Relaxed point defects in Zn5I2O12 (Pn-3)

Each is one defect in a periodic cell, named by the atoms that it adds and removes. Nearby atoms may have rearranged, and its site needn't be the most stable one. Unless it was free, the lattice is the bulk crystal's, which may come from another functional.

One O vacancy (I8O47Zn20, charge +2), loosely relaxed in r2SCAN:
75
Lattice="7.5147 7.5147 0 7.5147 0 -7.5147 0 7.5147 -7.5147" pbc="T T T"
O 8.114 7.307 -13.062
O 10.796 11.416 -13.103
Zn 13.465 13.176 -13.138
O 5.859 7.153 -11.757
O 11.958 9.447 -11.731
O 7.034 9.461 -11.727
O 13.034 11.934 -11.528
I 11.407 11.174 -11.386
I 7.609 7.722 -11.301
Zn 11.261 7.492 -11.193
Zn 15.01 11.197 -11.207
O 10.357 12.672 -11.023
O 8.167 5.938 -10.932
O 9.376 8.39 -10.929
O 11.196 10.592 -9.616
O 7.22 8.054 -9.507
Zn 9.373 13.417 -9.399
O 6.784 3.408 -9.26
Zn 9.359 5.492 -9.329
O 11.867 7.777 -9.268
O 4.362 7.927 -9.34
O 7.205 10.89 -9.337
Zn 5.757 9.414 -9.225
Zn 9.41 9.392 -9.22
Zn 13.09 9.341 -9.035
O 3.488 5.688 -8.192
O 2.04 7.828 -8.05
O 9.172 3.3 -8.032
O 7.851 5.527 -8.036
O 9.574 7.871 -7.966
O 10.797 5.635 -7.885
O 8.057 13.067 -7.918
O 9.242 10.726 -7.763
I 3.828 7.444 -7.608
Zn 3.77 11.171 -7.584
I 7.431 3.793 -7.497
I 11.333 7.392 -7.499
Zn 0.035 7.525 -7.509
Zn 7.624 7.483 -7.484
I 7.483 11.328 -7.517
Zn 3.636 3.784 -7.38
O 11.774 9.244 -7.185
O 6.942 9.521 -7.212
O 5.712 11.807 -7.174
O 7.011 1.985 -7.117
O 13.12 7.031 -7.057
O 5.623 7.11 -7.081
O 4.15 9.205 -7.07
O 5.659 4.174 -6.939
O 3.451 6.867 -5.809
Zn 5.62 1.947 -5.665
O 7.995 4.196 -5.738
O 10.915 6.989 -5.7
Zn 5.706 9.006 -5.724
O 7.74 11.876 -5.678
Zn 5.367 5.728 -5.636
O 3.085 4.186 -5.453
Zn 9.497 5.545 -5.522
O 8.083 6.996 -5.518
Zn 1.786 5.694 -5.361
O 7.307 9.291 -4.423
O 4.134 2.046 -4.337
O 5.776 7.224 -4.295
O 5.385 4.339 -4.234
Zn 3.871 0.134 -3.801
Zn 7.245 3.949 -3.77
I 7.578 7.547 -3.807
I 3.688 3.749 -3.728
O 9.399 7.796 -3.274
O 1.934 3.294 -3.187
O 3.271 5.519 -3.224
O 7.77 5.797 -3.172
O 4.272 3.252 -2.017
O 7.241 8.2 -2.035
Zn 1.661 1.792 -1.857

One O vacancy (I8O47Zn20, charge +1, atomic moments summing to 0.9 μB), loosely relaxed in r2SCAN:
75
Lattice="7.5147 7.5147 0 7.5147 0 -7.5147 0 7.5147 -7.5147" pbc="T T T"
Zn 7.515 7.51 -14.996
O 10.928 11.647 -13.188
Zn 13.322 13.076 -13.134
O 8.143 7.315 -13.04
O 5.853 7.098 -11.781
O 6.979 9.424 -11.679
O 11.947 9.43 -11.728
O 12.991 11.845 -11.524
I 11.291 11.182 -11.39
Zn 3.861 7.493 -11.271
I 7.587 7.684 -11.288
Zn 11.252 7.523 -11.233
Zn 14.961 11.204 -11.203
O 10.548 12.97 -11.013
O 8.153 5.898 -10.929
O 9.344 8.366 -10.89
O 7.145 7.962 -9.504
O 11.319 10.612 -9.474
Zn 9.37 5.491 -9.354
O 7.232 10.866 -9.36
Zn 9.401 13.451 -9.408
O 11.857 7.791 -9.293
O 4.325 7.975 -9.311
Zn 5.768 9.416 -9.285
O 6.843 3.394 -9.225
Zn 9.558 9.427 -9.227
Zn 13.046 9.399 -9.13
O 3.511 5.713 -8.17
O 2.014 7.809 -8.052
O 9.196 3.267 -8.005
O 7.909 5.514 -7.99
O 10.826 5.658 -7.964
O 9.578 7.892 -7.989
O 8.071 13.059 -7.934
O 9.251 10.726 -7.755
I 3.812 7.466 -7.581
I 7.466 3.778 -7.459
I 11.341 7.398 -7.527
Zn 7.629 7.494 -7.49
I 7.496 11.319 -7.536
Zn 3.686 3.796 -7.437
O 11.811 9.227 -7.185
O 6.934 9.514 -7.224
O 5.725 11.79 -7.234
O 13.111 6.98 -7.061
O 5.611 7.152 -7.055
O 7.041 1.988 -7.048
O 4.078 9.219 -7.011
O 5.7 4.203 -6.936
O 3.438 6.847 -5.794
O 8.046 4.174 -5.697
O 10.89 7.048 -5.749
Zn 5.684 9.068 -5.718
O 7.727 11.858 -5.693
Zn 5.59 1.906 -5.639
Zn 5.365 5.729 -5.633
O 3.087 4.136 -5.486
Zn 9.502 5.6 -5.496
O 8.062 7.008 -5.518
Zn 1.775 5.656 -5.362
O 7.26 9.29 -4.411
O 4.099 1.986 -4.299
O 5.381 4.28 -4.271
O 5.774 7.169 -4.261
Zn 7.246 3.94 -3.776
I 7.557 7.549 -3.8
I 3.674 3.718 -3.749
O 3.272 5.51 -3.288
O 9.355 7.87 -3.288
O 1.914 3.317 -3.181
O 7.813 5.788 -3.191
O 4.277 3.271 -2.027
O 7.189 8.183 -2.025
Zn 1.635 1.797 -1.854
Zn 3.753 3.669 -0.086

One Zn vacancy (I8O48Zn19, charge -2), loosely relaxed in r2SCAN:
75
Lattice="7.5147 7.5147 0 7.5147 0 -7.5147 0 7.5147 -7.5147" pbc="T T T"
Zn 11.295 11.309 -14.999
O 10.738 11.597 -13.061
Zn 13.062 13.258 -13.149
O 7.909 6.993 -13.039
O 7.139 9.292 -11.775
O 13.025 11.78 -11.761
O 5.72 7.134 -11.697
O 11.808 9.509 -11.663
Zn 7.497 3.808 -11.303
I 7.516 7.519 -11.274
I 11.253 11.302 -11.274
Zn 3.706 7.514 -11.183
Zn 7.575 11.272 -11.182
O 10.762 13.041 -10.964
O 7.885 5.754 -10.75
O 9.308 7.896 -10.835
O 9.534 10.69 -10.848
Zn 13.164 9.395 -9.707
O 7.122 8.048 -9.496
O 11.8 10.914 -9.523
Zn 9.387 5.63 -9.397
Zn 9.458 9.302 -9.398
O 7.118 3.22 -9.294
O 4.287 7.872 -9.265
O 11.647 8.077 -9.304
O 6.961 10.952 -9.254
Zn 5.652 9.388 -9.09
O 10.905 5.751 -8.052
O 9.306 3.374 -7.958
O 7.881 5.513 -8.047
O 9.258 10.689 -7.964
O 9.492 7.896 -7.938
O 2.019 8.093 -7.943
O 3.244 5.743 -7.827
O 8.031 13.041 -7.8
Zn 11.216 11.268 -7.605
I 7.513 3.751 -7.516
I 3.738 7.48 -7.514
Zn 7.5 7.459 -7.489
I 11.282 7.511 -7.522
I 7.541 11.294 -7.505
O 5.717 4.133 -7.091
O 13.075 7.1 -7.14
O 4.286 9.273 -7.123
O 6.984 9.49 -7.145
O 7.14 1.978 -7.014
O 5.512 7.005 -7.029
O 11.661 9.274 -7.006
O 5.766 11.75 -6.98
Zn 1.872 5.636 -6.004
O 7.91 4.279 -5.753
O 10.937 6.942 -5.745
O 3.221 7.184 -5.728
O 8.093 11.56 -5.729
Zn 5.648 1.883 -5.638
Zn 5.555 5.528 -5.643
Zn 5.647 9.382 -5.639
O 3.419 4.325 -5.53
O 8.097 7.225 -5.548
Zn 9.39 5.632 -5.275
O 4.147 1.996 -4.271
O 5.769 7.037 -4.299
O 5.56 4.168 -4.139
O 6.991 9.294 -4.137
I 3.766 3.758 -3.754
Zn 3.781 7.471 -3.791
I 7.544 7.492 -3.772
O 8.036 5.744 -3.479
O 1.976 3.374 -3.337
O 9.262 8.094 -3.313
O 3.396 5.518 -3.221
O 4.131 3.19 -1.972
O 6.964 7.834 -2.025
Zn 1.949 1.965 -1.878
Zn 7.57 7.513 -0.094

One I vacancy (I7O48Zn20, charge -7), loosely relaxed in r2SCAN:
75
Lattice="7.5147 7.5147 0 7.5147 0 -7.5147 0 7.5147 -7.5147" pbc="T T T"
O 11.07 11.652 -13.322
O 8.002 7.056 -13.027
Zn 12.342 12.937 -12.41
O 5.727 7.147 -11.759
O 7.131 9.258 -11.806
O 13.318 11.47 -11.657
O 11.662 9.22 -11.474
I 7.512 7.512 -11.271
Zn 7.36 11.232 -11.087
O 10.879 13.317 -11.07
O 9.224 11.064 -10.894
O 9.299 7.873 -10.781
O 7.895 5.764 -10.74
Zn 12.939 10.124 -10.196
Zn 10.2 9.601 -10.133
Zn 10.123 12.341 -9.603
O 7.025 7.97 -9.515
Zn 9.38 6.068 -9.383
O 7.153 3.262 -9.3
O 4.29 7.899 -9.26
O 11.743 8.108 -9.197
O 11.472 10.891 -9.225
O 6.781 11.023 -9.225
Zn 5.646 9.382 -8.963
O 11.021 5.809 -8.251
O 9.199 10.802 -8.1
O 7.964 5.517 -8.008
O 9.486 7.836 -8.027
O 2.001 8.01 -7.965
O 9.262 3.233 -7.901
O 3.261 5.735 -7.881
O 8.028 13.058 -7.836
Zn 11.235 3.951 -7.672
I 7.514 3.758 -7.516
I 3.757 7.513 -7.515
I 11.271 7.516 -7.515
I 7.514 11.272 -7.515
Zn 3.797 3.569 -7.361
Zn 7.591 7.594 -7.433
O 6.997 9.488 -7.195
O 5.767 4.283 -7.134
O 5.513 7.019 -7.062
O 4.251 9.292 -7.149
O 7.067 1.998 -7.024
O 13.057 7.201 -6.997
O 5.829 11.75 -6.936
O 11.519 9.225 -6.777
Zn 1.868 5.647 -6.066
O 10.799 6.927 -5.83
O 3.223 7.13 -5.769
O 8.247 11.524 -5.807
O 7.877 4.248 -5.732
Zn 5.65 1.45 -5.648
Zn 6.07 5.642 -5.648
O 3.334 4.214 -5.526
O 7.839 6.991 -5.539
Zn 4.898 10.196 -5.428
Zn 9.602 4.9 -4.834
O 4.215 1.99 -4.183
O 5.524 4.184 -4.208
O 6.943 9.198 -4.241
O 5.802 6.785 -4.013
Zn 7.668 11.302 -3.946
I 3.757 3.756 -3.757
Zn 3.938 7.355 -3.8
I 7.513 7.512 -3.757
Zn 3.577 0.153 -3.716
O 9.226 8.238 -3.501
O 1.991 3.325 -3.311
O 3.301 5.521 -3.329
O 8.087 5.826 -3.277
O 4.181 3.3 -1.989
O 7.189 8.034 -1.976
Zn 1.448 1.869 -1.869
Zn 7.435 7.437 -0.081

One I vacancy (I7O48Zn20, charge -6, atomic moments summing to 0.9 μB), loosely relaxed in r2SCAN:
75
Lattice="7.5147 7.5147 0 7.5147 0 -7.5147 0 7.5147 -7.5147" pbc="T T T"
O 11.058 11.656 -13.309
O 7.997 7.049 -13.023
Zn 12.36 12.968 -12.461
O 5.721 7.152 -11.759
O 7.145 9.26 -11.809
O 13.288 11.472 -11.663
O 11.649 9.241 -11.484
I 7.513 7.512 -11.271
Zn 7.365 11.221 -11.094
O 10.892 13.295 -11.059
O 9.256 11.06 -10.888
O 9.306 7.867 -10.78
O 7.88 5.762 -10.738
Zn 12.951 10.093 -10.197
Zn 10.185 9.568 -10.079
Zn 10.114 12.331 -9.582
O 7.028 7.976 -9.52
Zn 9.377 6.056 -9.382
O 7.135 3.262 -9.303
O 4.285 7.897 -9.264
O 11.738 8.114 -9.205
O 11.485 10.887 -9.239
O 6.789 11.024 -9.228
Zn 5.644 9.385 -8.972
O 11.02 5.812 -8.247
O 9.207 10.813 -8.11
O 7.963 5.515 -8.006
O 9.487 7.839 -8.024
O 2.003 8.006 -7.966
O 9.259 3.235 -7.91
O 3.263 5.729 -7.882
O 8.025 13.055 -7.839
Zn 11.221 3.951 -7.677
I 7.515 3.759 -7.515
I 3.758 7.516 -7.516
I 11.269 7.517 -7.514
I 7.513 11.272 -7.515
Zn 3.813 3.571 -7.357
Zn 7.589 7.595 -7.44
O 6.997 9.491 -7.193
O 5.772 4.283 -7.123
O 5.51 7.023 -7.061
O 4.248 9.301 -7.147
O 7.069 2 -7.027
O 13.053 7.2 -7.001
O 5.819 11.74 -6.927
O 11.519 9.223 -6.782
Zn 1.868 5.643 -6.057
O 10.804 6.919 -5.822
O 3.226 7.132 -5.768
O 8.237 11.522 -5.804
Zn 5.652 1.461 -5.65
O 7.896 4.249 -5.727
Zn 6.059 5.646 -5.644
O 3.33 4.214 -5.527
O 7.829 7.006 -5.539
Zn 4.905 10.205 -5.447
Zn 9.592 4.929 -4.832
O 4.222 1.991 -4.185
O 5.527 4.187 -4.209
O 6.907 9.207 -4.21
O 5.805 6.786 -4
Zn 0.149 3.797 -3.939
I 3.756 3.755 -3.76
Zn 3.936 7.352 -3.798
I 7.515 7.514 -3.758
Zn 3.58 0.156 -3.72
O 9.225 8.238 -3.513
O 1.988 3.321 -3.31
O 3.295 5.52 -3.328
O 8.124 5.817 -3.308
O 4.184 3.3 -1.991
O 7.199 8.018 -1.977
Zn 1.458 1.866 -1.871
Zn 7.438 7.437 -0.074

One interstitial O atom (I8O49Zn20, charge -2), loosely relaxed in r2SCAN:
77
Lattice="7.5147 7.5147 0 7.5147 0 -7.5147 0 7.5147 -7.5147" pbc="T T T"
Zn 7.547 7.537 -15.003
Zn 11.248 11.235 -14.995
Zn 13.144 13.148 -13.151
O 9.4 9.395 -13.15
O 10.865 11.802 -13.05
O 7.932 6.995 -13.049
O 5.729 7.049 -11.723
O 6.988 9.293 -11.683
O 11.79 9.504 -11.699
O 13.061 11.739 -11.712
Zn 7.513 3.76 -11.262
Zn 3.766 7.507 -11.273
I 7.514 7.515 -11.278
Zn 11.242 7.544 -11.305
Zn 7.55 11.241 -11.302
I 11.274 11.273 -11.274
O 7.973 5.729 -10.813
O 9.288 7.953 -10.778
O 9.502 10.861 -10.75
O 10.834 13.055 -10.804
O 7.047 7.95 -9.493
O 11.739 10.825 -9.488
Zn 9.39 5.607 -9.389
Zn 5.642 9.388 -9.393
Zn 9.432 9.396 -9.386
Zn 13.156 9.395 -9.387
Zn 9.396 13.142 -9.398
O 7.046 3.317 -9.292
O 4.22 7.965 -9.304
O 11.719 7.976 -9.304
O 7.061 10.818 -9.295
O 9.296 3.336 -8.03
O 7.967 5.541 -7.967
O 3.318 5.734 -7.989
O 10.818 5.735 -7.969
O 1.988 7.933 -8.03
O 9.494 7.978 -7.959
O 9.3 10.81 -7.953
O 7.976 13.053 -7.965
Zn 3.765 3.767 -7.519
I 7.517 3.752 -7.506
I 3.76 7.515 -7.517
Zn 7.511 7.51 -7.526
I 11.272 7.515 -7.52
I 7.519 11.269 -7.516
O 7.001 1.973 -7.102
O 5.73 4.21 -7.052
O 5.543 7.037 -7.083
O 13.051 7.053 -7.072
O 4.286 9.282 -7.093
O 11.716 9.291 -7.057
O 7.078 9.488 -7.055
O 5.736 11.724 -7.066
O 7.945 4.266 -5.736
Zn 9.392 5.648 -5.664
O 3.344 6.986 -5.743
O 10.807 7.081 -5.74
O 7.977 11.705 -5.736
Zn 5.629 1.89 -5.64
Zn 1.873 5.624 -5.624
Zn 5.62 5.639 -5.636
Zn 5.658 9.39 -5.632
O 3.295 4.2 -5.535
O 7.974 7.071 -5.535
O 4.191 1.982 -4.231
O 5.537 4.214 -4.203
O 5.728 7.064 -4.214
O 7.078 9.296 -4.21
I 3.76 3.758 -3.756
I 7.512 7.512 -3.757
O 1.981 3.294 -3.318
O 3.307 5.535 -3.296
O 7.964 5.729 -3.301
O 9.296 7.967 -3.315
O 4.208 3.292 -1.976
O 7.056 7.961 -1.976
Zn 1.915 1.872 -1.89

One interstitial Zn atom (I8O48Zn21, charge +2), loosely relaxed in r2SCAN:
77
Lattice="7.5147 7.5147 0 7.5147 0 -7.5147 0 7.5147 -7.5147" pbc="T T T"
O 10.935 11.825 -13.142
Zn 12.973 13.113 -13.132
O 8.103 7.283 -12.992
Zn 8.829 9.492 -12.825
O 11.56 9.491 -11.97
O 5.756 6.999 -11.72
O 7.074 9.306 -11.718
O 13.032 11.667 -11.659
I 11.238 11.243 -11.363
I 7.472 7.478 -11.19
O 9.417 10.688 -11.156
O 9.259 8.047 -10.852
O 10.756 12.969 -10.855
O 7.973 5.727 -10.785
O 11.517 10.645 -9.589
O 7.016 7.949 -9.453
Zn 9.384 5.458 -9.352
O 4.154 7.937 -9.35
Zn 9.578 9.418 -9.423
Zn 9.38 13.286 -9.416
O 11.718 7.892 -9.338
Zn 13.1 9.369 -9.316
O 6.908 3.354 -9.228
Zn 5.612 9.374 -9.152
O 6.961 10.851 -9.19
O 9.306 3.445 -8.183
O 9.301 10.869 -8.07
O 3.285 5.756 -8.003
O 7.926 5.568 -7.902
O 10.77 5.754 -7.943
O 9.562 8.067 -7.914
O 8.015 13.072 -7.912
O 2.067 8.118 -7.773
I 7.55 3.781 -7.539
I 3.827 7.491 -7.546
I 11.307 7.508 -7.543
I 7.566 11.287 -7.468
Zn 11.248 11.271 -7.541
Zn 7.591 7.564 -7.437
O 5.566 6.934 -7.167
O 4.434 9.272 -7.214
O 11.935 9.289 -7.234
O 13.042 6.949 -7.118
O 7.199 9.513 -6.976
O 5.789 11.675 -6.97
O 7.37 1.96 -6.947
O 5.795 4.059 -6.894
O 8.203 4.031 -5.778
O 10.863 7.115 -5.755
Zn 5.674 2.114 -5.681
Zn 1.874 5.714 -5.703
Zn 9.426 5.669 -5.706
O 3.408 7.052 -5.745
O 8.053 11.749 -5.715
O 3.361 4.293 -5.583
Zn 5.414 5.647 -5.624
Zn 5.691 9.474 -5.627
O 8.028 7.066 -5.466
O 4.172 1.994 -4.366
O 5.497 4.221 -4.184
O 5.737 7.07 -4.24
O 7.045 9.281 -4.156
I 3.717 3.72 -3.813
Zn 11.267 7.544 -3.812
Zn 7.528 11.238 -3.753
Zn 3.779 7.434 -3.726
I 7.487 7.502 -3.717
Zn 7.359 3.868 -3.549
O 1.967 3.194 -3.429
O 3.258 5.464 -3.286
O 7.879 5.733 -3.222
O 9.281 7.851 -3.16
O 4.129 3.196 -2.038
O 6.998 7.957 -1.96
Zn 2.127 1.854 -1.882
Zn 3.864 3.819 -0.093
Zn 7.455 7.465 -0.044

One interstitial I atom (I9O48Zn20, charge +4, atomic moments summing to 0.9 μB), loosely relaxed in r2SCAN:
77
Lattice="7.5147 7.5147 0 7.5147 0 -7.5147 0 7.5147 -7.5147" pbc="T T T"
O 8.127 7.306 -13.159
Zn 12.898 13.052 -13.217
O 10.975 11.909 -13.109
I 8.985 8.992 -12.711
O 7.299 9.416 -11.882
O 11.597 9.55 -11.927
O 13.1 11.677 -11.687
O 5.542 6.88 -11.643
I 11.308 11.301 -11.333
O 9.464 10.705 -11.122
I 7.197 7.194 -10.957
O 9.409 8.111 -11.048
O 10.795 12.999 -10.796
O 7.881 5.543 -10.616
O 11.578 10.701 -9.565
Zn 13.154 9.402 -9.459
Zn 9.672 9.491 -9.417
Zn 9.391 13.289 -9.428
O 4.151 7.917 -9.348
O 6.889 7.887 -9.304
O 11.761 7.955 -9.307
O 6.972 3.321 -9.23
Zn 9.431 5.432 -9.233
O 7.042 10.702 -9.221
Zn 5.527 9.441 -9.116
O 9.333 3.49 -8.186
O 9.507 7.985 -8.115
O 7.92 13.04 -8.071
O 10.892 5.78 -7.96
O 9.33 10.886 -8.025
O 7.9 5.587 -7.886
O 3.148 5.801 -7.84
O 2.052 8.19 -7.813
Zn 11.281 11.294 -7.562
I 7.566 3.784 -7.537
I 3.796 7.551 -7.544
I 11.257 7.557 -7.533
I 7.575 11.283 -7.504
Zn 7.616 7.609 -7.357
O 4.437 9.314 -7.221
O 11.751 9.33 -7.17
O 5.484 6.93 -7.103
O 5.793 11.68 -7.059
O 7.373 1.933 -6.982
O 5.803 4.016 -6.89
O 13.001 7.096 -6.947
O 7.236 9.546 -6.884
Zn 2.004 5.672 -5.883
Zn 5.673 2.064 -5.809
O 8.187 4.054 -5.788
O 10.686 7.196 -5.788
O 8.049 11.877 -5.765
O 3.242 7.323 -5.703
O 3.497 4.347 -5.582
Zn 5.513 5.577 -5.642
Zn 9.372 5.658 -5.602
Zn 5.677 9.497 -5.616
O 8.006 7.107 -5.474
O 4.395 2.017 -4.297
O 5.737 7.05 -4.285
O 6.987 9.269 -4.098
O 5.513 4.349 -4.035
Zn 11.124 7.669 -3.885
Zn 7.637 11.141 -3.862
I 3.768 3.736 -3.806
I 7.474 7.485 -3.729
O 2.04 3.074 -3.578
Zn 7.368 3.872 -3.552
Zn 3.912 7.268 -3.608
O 3.142 5.445 -3.29
O 7.96 5.716 -3.337
O 9.246 7.864 -3.141
O 4.076 3.226 -2.018
O 6.939 7.868 -1.986
Zn 2.099 1.902 -1.903
Zn 3.832 3.828 -0.057
Zn 7.349 7.383 -0.14

O in place of one Zn atom (I8O49Zn19, charge +2), loosely relaxed in r2SCAN:
76
Lattice="7.5147 7.5147 0 7.5147 0 -7.5147 0 7.5147 -7.5147" pbc="T T T"
O 10.824 11.731 -13.06
Zn 13.465 13.144 -13.139
O 8.041 7.102 -12.935
O 13.098 11.497 -11.876
O 11.601 9.424 -11.755
O 7.033 9.23 -11.676
O 5.827 6.928 -11.638
Zn 3.867 7.45 -11.301
I 11.282 11.209 -11.315
Zn 7.573 3.743 -11.185
I 7.595 7.465 -11.187
Zn 11.259 7.457 -11.139
O 9.483 10.868 -10.868
O 11.042 12.992 -10.78
O 8.038 5.696 -10.729
O 9.322 7.989 -10.686
Zn 5.594 9.358 -9.737
Zn 9.544 13.214 -9.558
O 7.003 7.935 -9.475
O 11.598 10.693 -9.495
Zn 9.584 9.521 -9.394
O 6.871 3.461 -9.332
Zn 9.422 5.462 -9.303
O 4.132 8.019 -9.303
O 7.023 10.741 -9.287
O 11.768 7.913 -9.157
Zn 13.163 9.388 -8.976
O 8.013 13.348 -8.256
O 9.234 3.493 -8.189
O 9.21 11.084 -8.019
O 7.937 5.618 -7.932
O 3.18 5.867 -7.927
O 9.464 8.182 -7.902
O 10.681 5.828 -7.773
O 2.109 8.285 -7.709
I 7.433 3.834 -7.582
Zn 7.473 7.561 -7.569
Zn 3.791 3.852 -7.524
I 3.809 7.628 -7.47
I 7.417 11.199 -7.541
Zn 3.779 11.253 -7.493
I 11.167 7.614 -7.378
O 6.967 2.059 -7.269
O 5.731 11.921 -7.258
O 5.698 4.353 -7.085
O 5.544 7.054 -7.146
O 4.389 9.356 -7.007
O 11.697 9.391 -7.04
O 12.892 7.197 -6.772
O 7.118 9.543 -6.844
Zn 9.383 5.594 -5.881
O 7.858 11.953 -5.867
O 8.016 4.123 -5.834
Zn 5.813 1.522 -5.747
Zn 1.919 5.749 -5.718
O 3.474 7.035 -5.686
O 3.297 4.262 -5.551
Zn 5.364 5.669 -5.636
O 7.983 7.095 -5.576
O 10.599 7.24 -5.628
Zn 5.675 9.468 -5.423
O 4.34 1.951 -4.195
O 5.508 4.261 -4.165
O 5.746 7.008 -4.181
Zn 7.511 3.669 -3.912
O 7.066 9.163 -3.934
I 3.755 3.718 -3.799
I 7.543 7.359 -3.831
O 1.994 3.116 -3.483
O 8.021 5.595 -3.434
O 3.281 5.456 -3.232
O 9.2 7.766 -3.022
O 4.117 3.24 -1.995
Zn 2.14 1.888 -1.853
O 6.75 7.424 -1.813
O 7.47 7.076 -0.681

O in place of one Zn atom (I8O49Zn19, charge -2), loosely relaxed in r2SCAN:
76
Lattice="7.5147 7.5147 0 7.5147 0 -7.5147 0 7.5147 -7.5147" pbc="T T T"
Zn 13.161 13.08 -13.17
O 8.007 7.121 -13.043
O 10.636 11.559 -13.01
O 5.727 7.02 -11.78
O 7.021 9.247 -11.725
O 12.984 11.704 -11.669
O 11.746 9.494 -11.649
Zn 7.539 3.779 -11.259
I 7.492 7.474 -11.293
Zn 7.536 11.299 -11.242
I 11.192 11.29 -11.239
O 10.759 13.06 -10.976
O 7.965 5.722 -10.828
O 9.257 7.943 -10.806
O 9.478 10.733 -10.817
Zn 5.629 9.381 -9.666
Zn 13.143 9.397 -9.725
O 6.995 7.834 -9.532
O 11.733 10.876 -9.487
Zn 9.373 5.798 -9.387
Zn 9.167 9.384 -9.373
O 7.203 10.489 -9.436
O 7.056 3.263 -9.294
O 11.769 7.965 -9.32
O 4.167 8.064 -9.321
O 9.574 13.331 -8.771
O 10.914 5.704 -8.122
O 3.333 5.752 -8.131
O 9.258 3.372 -7.988
O 7.861 5.545 -8.049
O 9.532 7.84 -8.036
O 2.07 8.227 -7.835
O 9.318 10.642 -7.829
O 8.613 13.388 -7.703
I 11.333 7.436 -7.571
Zn 7.587 0.125 -7.548
I 7.479 3.79 -7.535
Zn 11.195 3.783 -7.476
Zn 7.507 7.52 -7.48
I 3.804 7.644 -7.51
Zn 11.222 11.087 -7.533
I 7.502 11.2 -7.538
O 5.51 6.955 -7.207
O 13.125 6.957 -7.167
O 5.672 4.17 -7.101
O 7.114 2.021 -7.001
O 11.733 9.177 -7.006
O 4.281 9.309 -6.996
O 7.097 9.457 -6.997
O 5.517 11.508 -6.82
O 7.862 4.305 -5.765
O 10.904 6.919 -5.809
O 3.351 6.986 -5.794
Zn 1.843 5.6 -5.695
Zn 5.599 5.624 -5.676
O 7.865 11.788 -5.657
Zn 5.642 1.859 -5.638
O 3.286 4.163 -5.56
Zn 5.645 9.792 -5.586
O 8.048 7.17 -5.548
Zn 9.381 5.631 -5.283
O 5.744 7.043 -4.265
O 4.236 1.985 -4.182
O 5.513 4.226 -4.229
O 6.97 9.304 -4.107
I 3.75 3.782 -3.771
Zn 3.745 7.534 -3.807
I 7.515 7.494 -3.772
Zn 11.216 7.478 -3.768
O 3.263 5.552 -3.377
O 7.971 5.744 -3.422
O 9.262 8.067 -3.372
O 2.003 3.294 -3.323
O 4.246 3.376 -2.008
O 7.045 7.896 -1.998
Zn 1.916 1.901 -1.902

O in place of one Zn atom (I8O49Zn19, charge -4), loosely relaxed in r2SCAN:
76
Lattice="7.5147 7.5147 0 7.5147 0 -7.5147 0 7.5147 -7.5147" pbc="T T T"
Zn 13.623 13.107 -13.3
O 8.119 7.251 -12.971
O 10.701 11.692 -13.017
O 5.834 7.087 -11.786
O 11.709 9.553 -11.795
O 7.057 9.332 -11.725
O 12.958 11.866 -11.565
Zn 3.839 7.515 -11.316
I 7.606 7.574 -11.264
Zn 11.289 7.583 -11.291
I 11.238 11.301 -11.265
Zn 7.486 3.85 -11.163
O 9.465 10.85 -10.855
O 10.67 13.115 -10.921
O 9.392 8.06 -10.816
O 7.981 5.852 -10.661
Zn 5.68 9.443 -9.609
O 7.15 8.031 -9.521
O 11.631 10.729 -9.494
O 4.431 7.934 -9.374
Zn 9.522 9.443 -9.415
O 7.09 10.798 -9.422
Zn 9.393 13.649 -9.441
O 6.969 3.46 -9.254
Zn 9.437 5.83 -9.317
O 11.82 7.894 -9.232
Zn 13.174 9.377 -8.983
O 3.595 5.721 -8.188
O 2.157 7.868 -8.161
O 9.503 7.787 -8.108
O 9.193 3.243 -7.896
O 8.01 5.547 -7.897
O 10.91 5.695 -7.948
O 9.389 10.519 -7.864
O 7.197 13.361 -7.779
O 8.664 13.116 -7.739
I 3.885 7.472 -7.631
I 7.507 11.155 -7.55
Zn 11.189 3.704 -7.489
I 7.445 3.822 -7.457
Zn 7.538 7.505 -7.518
I 11.248 7.472 -7.472
Zn 11.19 11.288 -7.504
O 6.93 2.062 -7.163
O 6.984 9.349 -7.193
O 5.691 4.327 -7.051
O 5.619 7.057 -7.102
O 4.119 9.207 -7.06
O 11.687 9.277 -7.073
O 12.944 7.149 -6.872
O 5.51 11.426 -6.799
Zn 1.79 5.681 -5.783
O 3.444 6.877 -5.834
Zn 5.713 1.472 -5.7
O 7.935 4.201 -5.691
O 10.624 7.174 -5.735
Zn 5.593 9.681 -5.731
Zn 5.375 5.725 -5.614
O 3.178 4.14 -5.497
O 7.921 7.024 -5.53
Zn 9.375 5.641 -5.405
O 7.785 11.968 -5.444
O 7.144 9.369 -4.428
O 4.282 2.003 -4.188
O 5.437 4.333 -4.193
O 5.703 7.151 -4.182
Zn 7.447 3.855 -3.759
I 7.475 7.636 -3.824
I 3.701 3.758 -3.731
O 9.301 7.977 -3.393
O 3.255 5.542 -3.292
O 1.969 3.25 -3.219
O 7.857 5.867 -3.234
O 7.191 8.252 -2.091
O 4.246 3.365 -1.979
Zn 1.53 1.819 -1.801
